Relaxed point defects in Ga3InTe4 (Pm)

Each is one defect in a periodic cell, named by the atoms that it adds and removes. Nearby atoms may have rearranged, and its site needn't be the most stable one. Unless it was free, the lattice is the bulk crystal's, which may come from another functional.

One Te vacancy (Ga27In9Te35, charge -1, atomic moments summing to 0.6 μB), relaxed in r2SCAN+rVV10:
71
Lattice="2.8685 0 -10.3645 0 -12.4016 0 -17.8332 0 0.1147" pbc="T T T"
In 0.24 -1.675 -9.629
In 0.207 -6.253 -9.538
Ga -8.827 -12.394 -9.41
Ga -8.878 -8.258 -9.404
Ga -8.876 -4.132 -9.412
In 0.306 -11.037 -9.128
Te 1.734 -3.976 -8.582
Te -7.386 -10.311 -8.495
Te -7.399 -6.199 -8.503
Te -7.386 -2.083 -8.51
Te 1.687 -8.477 -8.427
Te -3.726 -4.13 -8.391
Te -12.656 -10.374 -8.262
Te -3.744 -8.26 -8.337
Te -12.649 -2.034 -8.284
Ga -2.033 -2.02 -8.294
Te -3.839 -0.014 -8.346
Te -12.675 -6.198 -8.238
Ga -2.036 -6.193 -8.203
Ga -2.047 -10.363 -8.128
Ga -10.969 -8.272 -8.131
Ga -10.959 -4.134 -8.131
Ga -10.91 0.001 -8.139
Ga 0.658 -12.129 -6.381
Ga 0.647 -4.024 -6.139
Ga -8.343 -10.326 -5.979
Ga 0.549 -8.274 -6.013
Ga -8.338 -6.223 -5.981
Ga -8.335 -2.078 -5.992
Te -0.98 -1.917 -5.837
Te -1.052 -6.104 -5.729
Te -1.197 -10.262 -5.553
Te -10.059 -8.272 -5.625
Te -10.034 -4.144 -5.623
Te -10.026 -0.006 -5.624
Te -4.893 -4.169 -4.659
Te -4.86 -8.314 -4.571
Te -4.908 -0.008 -4.635
Te -13.758 -10.27 -4.492
Te -13.818 -6.189 -4.482
Te -13.769 -2.042 -4.532
Ga -15.521 -12.344 -4.387
Ga -6.599 -10.344 -4.284
Ga -6.573 -6.246 -4.296
Ga -15.508 -4.095 -4.256
Ga -6.584 -2.095 -4.306
Ga -15.546 -8.257 -4.191
Ga -3.937 -4.168 -2.158
Te -2.283 -2.097 -2.104
Ga -3.97 -0.035 -2.141
Ga -12.952 -10.327 -1.97
Ga -3.938 -8.363 -2.039
Te -2.276 -6.26 -1.987
Ga -12.973 -6.187 -1.961
Ga -12.961 -2.037 -1.999
Te -16.775 -12.395 -1.937
Te -7.8 -10.354 -1.892
Te -7.794 -6.223 -1.909
Te -16.772 -4.131 -1.865
Te -7.796 -2.1 -1.916
Te -16.785 -8.274 -1.789
Te -11.272 -12.39 -1.677
Te -2.289 -10.43 -1.721
Te -11.297 -8.251 -1.663
Te -11.305 -4.119 -1.678
In -6.199 -8.286 -0.772
In -6.164 -4.155 -0.822
In -6.19 -0.031 -0.768
In -15.213 -10.37 -0.717
In -15.222 -6.194 -0.686
In -15.22 -2.037 -0.744

One Te vacancy (Ga27In9Te35, charge -3, atomic moments summing to 0.6 μB), loosely relaxed in r2SCAN+rVV10:
71
Lattice="2.8685 0 -10.3645 0 -12.4016 0 -17.8332 0 0.1147" pbc="T T T"
Ga -8.87 -12.384 -9.547
In 0.235 -10.323 -9.493
Ga -8.881 -8.289 -9.545
In 0.176 -6.226 -9.491
In 0.179 -2.025 -9.504
Ga -8.83 -4.138 -9.428
Te -7.405 -10.333 -8.555
Te -7.386 -6.22 -8.525
Te -7.388 -2.054 -8.529
Te 1.839 0.001 -8.454
Te 1.827 -8.253 -8.423
Te 1.759 -4.122 -8.425
Te -3.742 -12.377 -8.348
Te -3.742 -8.28 -8.346
Te -12.603 -6.194 -8.252
Te -3.75 -4.127 -8.335
Te -12.6 -2.067 -8.267
Ga -10.906 -12.382 -8.189
Te -12.618 -10.335 -8.228
Ga -10.913 -8.282 -8.182
Ga -10.916 -4.132 -8.163
Ga -1.991 -10.328 -8.131
Ga -2.046 -6.204 -8.126
Ga -2.041 -2.047 -8.133
Ga -8.344 -10.334 -6.043
Ga -8.339 -6.204 -6.025
Ga 0.591 -4.132 -5.98
Ga -8.344 -2.066 -6.03
Ga 0.826 -12.353 -5.868
Ga 0.796 -8.3 -5.836
Te -10.028 -12.399 -5.654
Te -1.068 -10.345 -5.663
Te -10.027 -8.269 -5.65
Te -1.088 -6.215 -5.663
Te -1.063 -2.033 -5.673
Te -10.025 -4.136 -5.637
Te -4.9 -8.264 -4.624
Te -4.915 -4.127 -4.613
Te -4.906 -0.004 -4.622
Te -13.827 -6.203 -4.492
Te -13.808 -2.101 -4.509
Ga -6.614 -10.333 -4.325
Ga -6.617 -6.198 -4.303
Ga -6.628 -2.065 -4.303
Ga -15.486 -4.146 -4.182
Ga -15.195 -12.109 -3.999
Ga -15.243 -8.588 -3.955
Ga -13.542 -10.357 -2.959
Ga -3.968 -8.269 -2.123
Ga -4.004 -4.126 -2.104
Ga -3.975 -0.005 -2.122
Te -2.294 -10.34 -1.965
Ga -12.954 -6.253 -1.997
Te -2.309 -6.182 -1.953
Te -2.297 -2.076 -1.96
Ga -12.933 -2.036 -2.01
Te -7.814 -10.331 -1.913
Te -7.825 -6.21 -1.898
Te -7.851 -2.058 -1.902
Te -11.399 -12.328 -1.769
Te -11.415 -8.356 -1.767
Te -16.76 -4.13 -1.812
Te -16.911 -0.037 -1.78
Te -16.963 -8.221 -1.726
Te -11.317 -4.149 -1.678
In -15.173 -10.315 -0.806
In -6.204 -8.271 -0.788
In -6.24 -4.121 -0.783
In -6.215 -0.006 -0.793
In -15.221 -6.259 -0.733
In -15.199 -2.009 -0.747

One interstitial In atom (Ga27In10Te36, charge +1), relaxed in r2SCAN+rVV10:
73
Lattice="2.8685 0 -10.3645 0 -12.4016 0 -17.8332 0 0.1147" pbc="T T T"
In 0.147 -10.333 -9.484
In 0.149 -6.206 -9.49
Ga -8.829 -4.129 -9.54
In 0.153 -2.055 -9.484
Ga -8.833 -8.238 -9.413
Ga -8.837 -0.021 -9.407
Te -7.303 -10.334 -8.714
Te -7.276 -6.172 -8.724
Te -7.279 -2.086 -8.721
Te -3.831 -8.269 -8.459
Te -3.807 -4.137 -8.458
Te -3.833 -0.006 -8.452
Te 1.731 -4.134 -8.359
Te 1.744 -12.394 -8.343
Te 1.739 -8.267 -8.348
Ga -2.138 -10.339 -8.234
Ga -2.126 -6.21 -8.223
Ga -2.124 -2.061 -8.22
Ga -10.9 -8.244 -8.134
Te -12.588 -6.177 -8.146
Ga -10.843 -4.132 -8.146
Te -12.586 -2.085 -8.144
Ga -10.904 -0.014 -8.134
Te -12.583 -10.331 -8.042
Ga -8.099 -10.334 -6.18
Ga -8.057 -6.094 -6.175
Ga -8.064 -2.177 -6.172
Ga 0.465 -12.38 -5.981
Ga 0.462 -8.283 -5.985
Ga 0.445 -4.135 -6.003
Te -1.264 -10.333 -5.712
Te -9.722 -8.167 -5.749
Te -1.246 -6.212 -5.707
Te -9.829 -4.139 -5.692
Te -1.24 -2.053 -5.706
Te -9.724 -0.104 -5.749
Te -4.731 -8.261 -4.692
Te -4.674 -4.132 -4.661
Te -4.724 -0.016 -4.689
Te -14.003 -6.198 -4.47
Te -14.009 -2.072 -4.47
Te -13.986 -10.334 -4.354
Ga -6.401 -10.342 -4.443
Ga -6.398 -6.17 -4.418
Ga -6.402 -2.098 -4.418
Ga -15.708 -8.261 -4.088
Ga -15.723 -4.139 -4.125
Ga -15.707 -0.006 -4.085
In -10.423 -10.343 -3.661
Ga -3.925 -8.268 -2.159
Ga -3.925 -0.006 -2.153
Te -7.66 -10.34 -2.06
Te -7.773 -6.202 -2.107
Ga -3.921 -4.135 -2.121
Te -7.776 -2.073 -2.106
Ga -13.123 -6.112 -1.98
Ga -13.124 -2.156 -1.983
Te -2.265 -10.337 -1.919
Te -2.257 -6.209 -1.92
Te -2.254 -2.063 -1.916
Ga -13.181 -10.33 -1.807
Te -11.356 -4.132 -1.817
Te -16.888 -8.249 -1.66
Te -11.494 -8.212 -1.68
Te -16.915 -4.138 -1.707
Te -11.498 -0.052 -1.672
Te -16.879 -0.017 -1.654
In -6.178 -8.201 -0.875
In -6.219 -4.136 -0.901
In -6.179 -0.078 -0.871
In -15.297 -6.172 -0.597
In -15.295 -2.106 -0.594
In -15.385 -10.332 -0.497

One interstitial In atom (Ga27In10Te36, charge +3), loosely relaxed in r2SCAN+rVV10:
73
Lattice="2.8685 0 -10.3645 0 -12.4016 0 -17.8332 0 0.1147" pbc="T T T"
In 0.143 -10.332 -9.534
In 0.116 -6.196 -9.521
In 0.146 -2.066 -9.531
Ga -8.86 -8.24 -9.445
Ga -8.867 -4.155 -9.444
Ga -8.797 -12.396 -9.172
Te -7.323 -10.299 -8.574
Te -7.329 -2.099 -8.575
Te -7.369 -6.195 -8.535
Te 1.752 -12.4 -8.443
Te -3.826 -8.288 -8.375
Te 1.737 -8.254 -8.445
Te -3.825 -4.116 -8.365
Te 1.741 -4.144 -8.442
Te -3.805 -0.005 -8.437
Ga -11.06 -12.393 -8.21
Te -12.657 -10.298 -8.177
Ga -2.098 -10.343 -8.196
Te -12.625 -6.197 -8.204
Ga -2.137 -6.202 -8.174
Te -12.657 -2.09 -8.177
Ga -2.093 -2.064 -8.189
Ga -10.908 -8.244 -8.119
Ga -10.911 -4.145 -8.116
Ga -8.2 -10.224 -6.054
Ga 0.534 -8.262 -6.053
Ga 0.535 -4.146 -6.051
Ga -8.204 -2.171 -6.057
Ga -8.296 -6.195 -6.017
Ga 0.559 0.001 -6.042
Te -9.822 -12.398 -5.658
Te -1.155 -10.34 -5.715
Te -1.18 -6.204 -5.708
Te -1.149 -2.065 -5.709
Te -9.969 -8.272 -5.617
Te -9.973 -4.122 -5.615
Te -4.787 -8.218 -4.69
Te -4.788 -4.174 -4.682
Te -4.722 -0.001 -4.742
Te -13.889 -10.321 -4.487
Ga -6.387 -10.327 -4.465
Te -13.86 -6.21 -4.494
Te -13.889 -2.092 -4.495
Ga -6.394 -2.068 -4.466
Ga -6.552 -6.196 -4.327
Ga -15.614 -8.244 -4.189
Ga -15.607 -4.173 -4.194
Ga -15.59 -0.006 -4.173
In -9.346 -12.385 -2.828
Ga -3.865 -8.302 -2.229
Ga -3.872 -4.09 -2.218
Ga -3.824 -0.006 -2.237
Te -7.61 -2.082 -2.052
Te -7.585 -10.317 -2.039
Te -2.2 -10.332 -1.973
Ga -13.148 -10.105 -1.976
Ga -12.988 -6.216 -1.99
Te -2.264 -6.194 -1.961
Ga -13.147 -2.309 -1.985
Te -2.191 -2.076 -1.969
Te -7.735 -6.198 -1.914
Te -16.862 -8.223 -1.788
Te -16.846 -4.196 -1.79
Te -16.813 -0.007 -1.768
Te -11.278 -8.266 -1.708
Te -11.289 -4.155 -1.707
Te -11.773 -0.008 -1.503
In -5.981 -0.014 -0.798
In -6.004 -8.104 -0.721
In -15.209 -6.217 -0.655
In -6.01 -4.291 -0.713
In -15.345 -10.292 -0.636
In -15.339 -2.121 -0.636

One interstitial In atom (Ga27In10Te36, charge -1), relaxed in r2SCAN+rVV10:
73
Lattice="2.8685 0 -10.3645 0 -12.4016 0 -17.8332 0 0.1147" pbc="T T T"
Ga -8.775 -4.126 -9.555
Ga -8.771 0 -9.558
Ga -8.75 -8.249 -9.542
In 0.109 -2.071 -9.454
In 0.138 -10.328 -9.384
In 0.1 -6.19 -9.445
Te -7.287 -10.335 -8.668
Te -7.244 -6.162 -8.7
Te -7.256 -2.08 -8.72
Te -3.932 -4.134 -8.556
Te -3.871 -8.273 -8.484
Te -3.869 -0.002 -8.48
Ga -2.224 -6.163 -8.269
Te 1.681 -4.134 -8.276
Ga -2.216 -2.109 -8.279
Ga -2.178 -10.337 -8.201
Te 1.631 -8.216 -8.212
Te 1.628 -0.041 -8.211
Te -12.381 -10.332 -8.138
Ga -10.74 -8.233 -8.146
Te -12.483 -6.193 -8.128
Ga -10.773 -4.131 -8.145
Te -12.49 -2.075 -8.132
Ga -10.746 -0.03 -8.141
Ga -8.037 -6.134 -6.173
Ga -8.028 -2.133 -6.184
Ga -8.1 -10.334 -6.127
Ga 0.245 -8.174 -5.879
Ga 0.37 -4.138 -5.917
Ga 0.245 -0.096 -5.882
Te -1.382 -10.338 -5.662
Te -9.707 -8.201 -5.665
Te -1.461 -6.115 -5.73
Te -9.754 -4.133 -5.687
Te -1.456 -2.156 -5.741
Te -9.693 -0.072 -5.662
In -12.013 -10.353 -5.062
Te -14.985 -10.343 -5.093
Te -4.701 -8.276 -4.653
Te -4.653 -4.14 -4.656
Te -4.693 0.001 -4.655
Ga -6.397 -10.34 -4.414
Te -14.06 -6.271 -4.426
Ga -6.366 -6.182 -4.431
Ga -6.361 -2.093 -4.436
Te -14.065 -2.018 -4.428
Ga -15.718 -4.144 -4.063
Ga -15.959 -8.155 -3.973
Ga -15.962 -0.137 -3.976
Ga -12.741 -10.308 -2.493
Ga -3.912 -12.4 -2.108
Te -7.758 -10.336 -2.093
Ga -3.913 -8.264 -2.106
Te -7.74 -6.191 -2.131
Ga -3.857 -4.131 -2.123
Te -7.731 -2.087 -2.13
Ga -12.949 -6.242 -1.986
Ga -12.95 -2.026 -1.987
Te -2.212 -6.216 -1.868
Te -2.206 -2.044 -1.881
Te -2.244 -10.333 -1.828
Te -11.328 -4.134 -1.838
Te -11.151 -0.095 -1.753
Te -11.133 -8.153 -1.734
Te -16.76 -4.139 -1.589
Te -16.744 -12.324 -1.473
Te -16.736 -8.355 -1.467
In -6.176 -4.142 -0.955
In -6.222 -8.259 -0.913
In -6.219 -0.014 -0.911
In -14.705 -10.346 -0.713
In -15.12 -6.233 -0.582
In -15.122 -2.045 -0.584

One interstitial In atom (Ga27In10Te36, charge -3), loosely relaxed in r2SCAN+rVV10:
73
Lattice="2.8685 0 -10.3645 0 -12.4016 0 -17.8332 0 0.1147" pbc="T T T"
Ga -8.708 -0.052 -9.742
In 0.235 -10.95 -9.552
Ga -8.778 -8.283 -9.596
Ga -8.772 -4.232 -9.596
In 0.214 -6.155 -9.493
In 0.249 -1.467 -9.493
Te -7.223 -10.353 -8.86
Te -7.243 -2.172 -8.821
Te -7.239 -6.244 -8.711
Te -3.829 -0.013 -8.561
Te 1.629 -8.428 -8.519
Te -3.812 -8.257 -8.537
Te -3.815 -4.142 -8.49
Ga -2.053 -10.346 -8.387
Ga -10.681 -12.389 -8.283
Ga -2.118 -6.198 -8.333
Te 1.625 -3.971 -8.319
Ga -2.042 -2.063 -8.317
Ga -10.76 -4.243 -8.183
Ga -10.734 -8.282 -8.129
Te -12.516 -6.275 -8.135
Te -12.372 -2.131 -8.023
Te -12.388 -10.339 -7.929
Te -15.646 -12.36 -7.356
Ga -7.983 -10.313 -6.29
Ga -8.019 -2.172 -6.275
Ga 0.405 -8.329 -6.153
Ga -8.056 -6.221 -6.164
Ga 0.354 -4.117 -5.955
Te -1.37 -10.312 -5.78
Te -1.299 -6.24 -5.805
Te -9.546 -0.031 -5.82
In -12.965 -12.282 -5.68
Te -9.674 -8.295 -5.68
Te -9.75 -4.181 -5.724
Te -1.36 -2.061 -5.701
Ga 0.336 -12.373 -5.634
Te -4.731 -0.017 -4.777
Te -4.682 -8.234 -4.708
Te -4.661 -4.139 -4.682
Ga -6.353 -10.312 -4.513
Te -14.159 -6.182 -4.473
Ga -6.381 -2.114 -4.51
Ga -6.365 -6.174 -4.448
Te -14.38 -2.112 -4.187
Ga -15.956 -8.164 -4.129
Te -14.294 -10.256 -3.932
Ga -15.972 -4.227 -3.909
Ga -16.049 -12.307 -3.576
Te -7.74 -10.332 -2.206
Ga -3.89 -8.253 -2.156
Te -7.77 -2.073 -2.216
Ga -3.916 -0.001 -2.242
Te -7.742 -6.19 -2.137
Ga -3.96 -4.031 -2.108
Te -2.271 -10.332 -2.03
Te 0.492 -8.012 -2.029
Ga -13.149 -6.365 -2.014
Te -2.329 -6.088 -1.955
Te -2.234 -2.039 -1.974
Te -11.085 -0.287 -1.99
Te -11.351 -8.304 -1.851
Te -11.451 -4.281 -1.871
Ga -12.991 -2.118 -1.916
Ga -12.944 -10.6 -1.479
Te -16.857 -4.073 -1.387
Te -16.794 -12.173 -1.048
In -6.197 -8.274 -0.961
In -6.201 -0.014 -0.983
In -6.248 -4.087 -0.921
In -15.341 -6.41 -0.621
In -15.222 -9.646 -0.467
In -15.143 -1.972 -0.475

One interstitial In atom (Ga27In10Te36, charge +2, atomic moments summing to 0.6 μB), relaxed in r2SCAN+rVV10:
73
Lattice="2.8685 0 -10.3645 0 -12.4016 0 -17.8332 0 0.1147" pbc="T T T"
In 0.153 -10.332 -9.48
In 0.157 -6.193 -9.481
Ga -8.836 -4.139 -9.531
In 0.162 -2.066 -9.488
Ga -8.837 -8.269 -9.403
Ga -8.837 0 -9.397
Te -7.274 -10.338 -8.735
Te -7.305 -6.194 -8.691
Te -7.31 -2.08 -8.694
Te -3.821 -8.259 -8.473
Te -3.83 -4.131 -8.462
Te -3.824 -0.007 -8.468
Te 1.737 -12.398 -8.34
Te 1.729 -8.266 -8.336
Te 1.741 -4.132 -8.343
Ga -2.135 -10.337 -8.239
Ga -2.126 -6.186 -8.221
Ga -2.122 -2.076 -8.226
Ga -10.927 -12.378 -8.139
Te -12.637 -10.335 -8.052
Ga -10.921 -8.289 -8.128
Te -12.578 -6.198 -8.131
Ga -10.846 -4.14 -8.138
Te -12.57 -2.075 -8.145
Ga -8.046 -10.333 -6.199
Ga -8.091 -6.111 -6.134
Ga -8.093 -2.161 -6.137
Ga 0.439 -12.391 -5.988
Ga 0.428 -8.27 -5.985
Ga 0.431 -4.134 -6
Te -1.277 -10.334 -5.714
Te -9.751 -8.254 -5.708
Te -1.268 -6.196 -5.7
Te -9.851 -4.136 -5.671
Te -1.258 -2.063 -5.708
Te -9.746 -0.018 -5.725
Te -4.681 -8.227 -4.717
Te -4.707 -4.127 -4.675
Te -4.681 -0.039 -4.715
Ga -6.301 -10.334 -4.513
Te -14.02 -6.204 -4.485
Te -14.019 -2.076 -4.5
Te -14.012 -10.331 -4.386
Ga -6.402 -6.183 -4.404
Ga -6.409 -2.078 -4.405
Ga -15.737 -8.26 -4.098
Ga -15.734 -4.143 -4.128
Ga -15.723 -0.008 -4.106
In -10.168 -10.361 -3.451
Ga -3.883 -8.259 -2.184
Ga -3.883 -0.013 -2.179
Te -7.523 -10.332 -2.11
Te -7.78 -6.203 -2.098
Ga -3.939 -4.125 -2.131
Te -7.791 -2.059 -2.103
Ga -13.13 -6.112 -2.009
Ga -13.13 -2.173 -2.028
Te -2.249 -10.335 -1.92
Te -2.251 -6.176 -1.916
Te -2.239 -2.085 -1.923
Ga -13.274 -10.323 -1.839
Te -11.358 -4.139 -1.81
Te -11.538 -8.263 -1.696
Te -16.917 -8.232 -1.667
Te -16.87 -4.141 -1.679
Te -16.904 -0.035 -1.677
Te -11.566 -0.007 -1.691
In -6.128 -8.139 -0.867
In -6.229 -4.127 -0.897
In -6.13 -0.131 -0.866
In -15.286 -6.205 -0.577
In -15.287 -2.075 -0.591
In -15.46 -10.334 -0.505

One interstitial In atom (Ga27In10Te36, charge -2, atomic moments summing to 0.6 μB), relaxed in r2SCAN+rVV10:
73
Lattice="2.8685 0 -10.3645 0 -12.4016 0 -17.8332 0 0.1147" pbc="T T T"
Ga -8.688 -0.049 -9.705
Ga -8.745 -8.259 -9.597
Ga -8.74 -4.2 -9.59
In 0.218 -10.926 -9.548
In 0.191 -6.208 -9.464
In 0.236 -1.476 -9.478
Te -7.22 -10.343 -8.856
Te -7.209 -2.133 -8.832
Te -7.208 -6.223 -8.735
Te -3.84 -12.397 -8.547
Te -3.864 -8.252 -8.543
Te -3.831 -4.112 -8.507
Ga -2.076 -10.315 -8.387
Te 1.604 -8.444 -8.404
Ga -2.172 -6.197 -8.358
Ga -10.687 -12.382 -8.289
Te 1.6 -4.005 -8.328
Ga -2.063 -2.044 -8.316
Ga -10.722 -4.216 -8.163
Ga -10.71 -8.24 -8.143
Te -12.489 -6.239 -8.084
Te -12.399 -10.292 -7.985
Te -12.373 -2.129 -8.035
Te -15.639 -0.028 -7.437
Ga -7.968 -10.306 -6.279
Ga -7.986 -2.122 -6.269
Ga -8.011 -6.203 -6.175
Ga 0.318 -8.309 -6.068
Ga 0.309 -4.122 -5.994
Te -1.396 -10.339 -5.77
Te -1.374 -6.218 -5.815
Te -9.573 -0.007 -5.836
In -12.973 -12.364 -5.737
Ga 0.329 -12.385 -5.714
Te -9.657 -8.274 -5.709
Te -9.689 -4.153 -5.723
Te -1.377 -2.051 -5.705
Te -4.69 -0.005 -4.759
Te -4.659 -8.249 -4.697
Te -4.642 -4.126 -4.672
Ga -6.339 -10.318 -4.495
Ga -6.354 -2.084 -4.487
Te -14.214 -6.198 -4.414
Ga -6.334 -6.178 -4.443
Te -14.395 -2.13 -4.197
Te -14.353 -10.251 -4.122
Ga -16.032 -8.16 -4.027
Ga -16.028 -4.238 -3.942
Ga -16.056 -12.358 -3.663
Te -7.723 -10.334 -2.193
Te -7.758 -2.051 -2.196
Ga -3.886 0.001 -2.217
Ga -3.88 -8.275 -2.141
Te -7.727 -6.184 -2.145
Ga -3.915 -4.076 -2.099
Te -2.234 -10.328 -2.011
Ga -13.121 -6.289 -1.995
Te -11.232 -0.157 -1.985
Te -11.339 -8.255 -1.871
Te -2.272 -6.156 -1.922
Te -11.41 -4.226 -1.878
Ga -13.03 -2.117 -1.917
Te -2.219 -2.052 -1.942
Ga -12.976 -10.425 -1.782
Te -17.116 -8.152 -1.578
Te -16.909 -4.112 -1.401
Te -16.879 -12.308 -1.131
In -6.191 -8.269 -0.954
In -6.172 -0.005 -0.955
In -6.227 -4.083 -0.93
In -15.217 -10.045 -0.479
In -15.269 -6.267 -0.545
In -15.178 -2.046 -0.481

One interstitial Ga atom (Ga28In9Te36, charge +3), relaxed in r2SCAN+rVV10:
73
Lattice="2.8685 0 -10.3645 0 -12.4016 0 -17.8332 0 0.1147" pbc="T T T"
In 0.14 -10.332 -9.521
In 0.127 -6.2 -9.504
Ga -8.862 -4.158 -9.45
In 0.142 -2.064 -9.522
Ga -8.855 -8.239 -9.449
Ga -8.756 -12.398 -9.215
Te -7.329 -2.109 -8.554
Te -7.324 -10.292 -8.55
Te -7.366 -6.195 -8.531
Te 1.752 -12.4 -8.44
Te -3.833 -8.293 -8.367
Te 1.743 -8.261 -8.434
Te -3.828 -4.117 -8.363
Te 1.742 -4.139 -8.434
Te -3.816 -0.005 -8.424
Ga -11.01 -12.396 -8.219
Te -12.631 -10.316 -8.189
Ga -2.101 -10.345 -8.19
Te -12.628 -6.2 -8.211
Ga -2.134 -6.208 -8.175
Te -12.631 -2.077 -8.187
Ga -2.098 -2.063 -8.188
Ga -10.908 -8.244 -8.129
Ga -10.913 -4.151 -8.128
Ga -8.241 -10.229 -6.045
Ga 0.537 -8.268 -6.038
Ga -8.318 -6.195 -6.024
Ga 0.535 -4.143 -6.037
Ga -8.243 -2.167 -6.05
Ga 0.559 0 -6.038
Te -1.159 -10.344 -5.705
Te -1.179 -6.206 -5.703
Te -1.155 -2.063 -5.705
Te -9.994 -8.266 -5.622
Te -9.997 -4.127 -5.621
Te -9.836 -12.4 -5.549
Te -4.751 -12.4 -4.732
Te -4.823 -8.223 -4.684
Te -4.822 -4.165 -4.68
Te -13.879 -10.321 -4.5
Ga -6.424 -10.332 -4.463
Te -13.855 -6.208 -4.494
Te -13.88 -2.092 -4.51
Ga -6.43 -2.061 -4.466
Ga -6.582 -6.194 -4.328
Ga -15.602 -8.245 -4.178
Ga -15.599 -4.168 -4.182
Ga -15.578 -0.006 -4.18
Ga -9.262 -12.389 -2.857
Ga -3.893 -8.313 -2.227
Ga -3.897 -4.077 -2.222
Ga -3.867 -0.002 -2.218
Te -7.7 -10.361 -2.074
Te -7.722 -2.036 -2.087
Te -2.224 -10.336 -1.965
Ga -13.073 -10.156 -2.002
Ga -12.972 -6.213 -1.992
Te -2.299 -6.194 -1.953
Ga -13.073 -2.255 -2.011
Te -2.215 -2.065 -1.965
Te -7.745 -6.197 -1.907
Te -16.823 -8.247 -1.767
Te -16.804 -4.167 -1.766
Te -16.791 -0.007 -1.774
Te -11.261 -8.259 -1.712
Te -11.271 -4.157 -1.712
Te -11.594 -0.007 -1.574
In -6.05 -0.011 -0.804
In -15.274 -10.322 -0.651
In -6.042 -8.133 -0.724
In -15.189 -6.217 -0.655
In -6.04 -4.265 -0.72
In -15.264 -2.087 -0.647

One interstitial Ga atom (Ga28In9Te36, charge -1), loosely relaxed in r2SCAN+rVV10:
73
Lattice="2.8685 0 -10.3645 0 -12.4016 0 -17.8332 0 0.1147" pbc="T T T"
In 0.086 -6.219 -9.617
In 0.09 -2.048 -9.616
In -0.376 -10.342 -9.499
Ga -8.842 -8.261 -9.337
Ga -8.885 -4.13 -9.305
Ga -8.844 -0.002 -9.338
Te 1.702 -12.311 -8.738
Te 1.693 -8.362 -8.736
Te 1.761 -4.135 -8.624
Te -12.676 -10.338 -8.36
Te -7.404 -10.334 -8.392
Te -7.436 -6.183 -8.367
Te -7.436 -2.079 -8.367
Te -3.953 -0.147 -8.353
Te -3.933 -8.145 -8.34
Te -12.698 -6.222 -8.305
Te -3.735 -4.139 -8.267
Te -12.7 -2.052 -8.316
Ga -10.978 -12.4 -8.151
Ga -10.977 -8.274 -8.154
Ga -2.094 -6.238 -8.184
Ga -2.096 -2.034 -8.189
Ga -11.023 -4.134 -8.134
Ga -2.339 -10.361 -7.615
Ga 0.96 -8.143 -6.224
Ga 0.96 -0.115 -6.229
Ga 0.74 -4.128 -6.147
Ga -8.477 -10.327 -5.927
Ga -8.509 -6.181 -5.908
Ga -8.509 -2.075 -5.91
Te -0.919 -6.245 -5.767
Te -0.922 -2.011 -5.772
Te -10.172 -12.387 -5.604
Te -10.179 -8.269 -5.609
Te -10.207 -4.129 -5.599
Ga -2.87 -10.316 -5.097
Te -0.06 -10.334 -5.123
Te -5.098 -8.209 -4.653
Te -5.084 -0.051 -4.651
Te -5.08 -4.138 -4.614
Te -13.6 -10.336 -4.527
Te -13.53 -6.122 -4.45
Te -13.522 -2.15 -4.462
Ga -6.726 -10.335 -4.252
Ga -15.239 -8.181 -4.319
Ga -15.352 -4.134 -4.291
Ga -15.238 -0.092 -4.325
Ga -6.806 -6.159 -4.189
Ga -6.793 -2.11 -4.204
Ga -4.09 -8.237 -2.168
Ga -4.063 -4.132 -2.155
Ga -4.093 -0.04 -2.163
Te -2.482 -10.341 -2.097
Te -2.37 -6.194 -2.064
Te -2.363 -2.076 -2.064
Ga -12.888 -10.34 -1.963
Te -16.669 -8.231 -2.012
Te -16.67 -0.046 -2.011
Ga -12.851 -6.163 -1.892
Te -16.704 -4.143 -1.946
Ga -12.847 -2.103 -1.901
Te -7.827 -10.337 -1.825
Te -7.875 -6.203 -1.763
Te -7.871 -2.089 -1.785
Te -11.234 -8.271 -1.591
Te -11.224 0 -1.591
Te -11.172 -4.133 -1.53
In -15.202 -10.343 -0.818
In -15.166 -2.074 -0.756
In -6.219 -8.283 -0.688
In -15.169 -6.208 -0.746
In -6.231 -4.143 -0.713
In -6.231 -0.003 -0.698
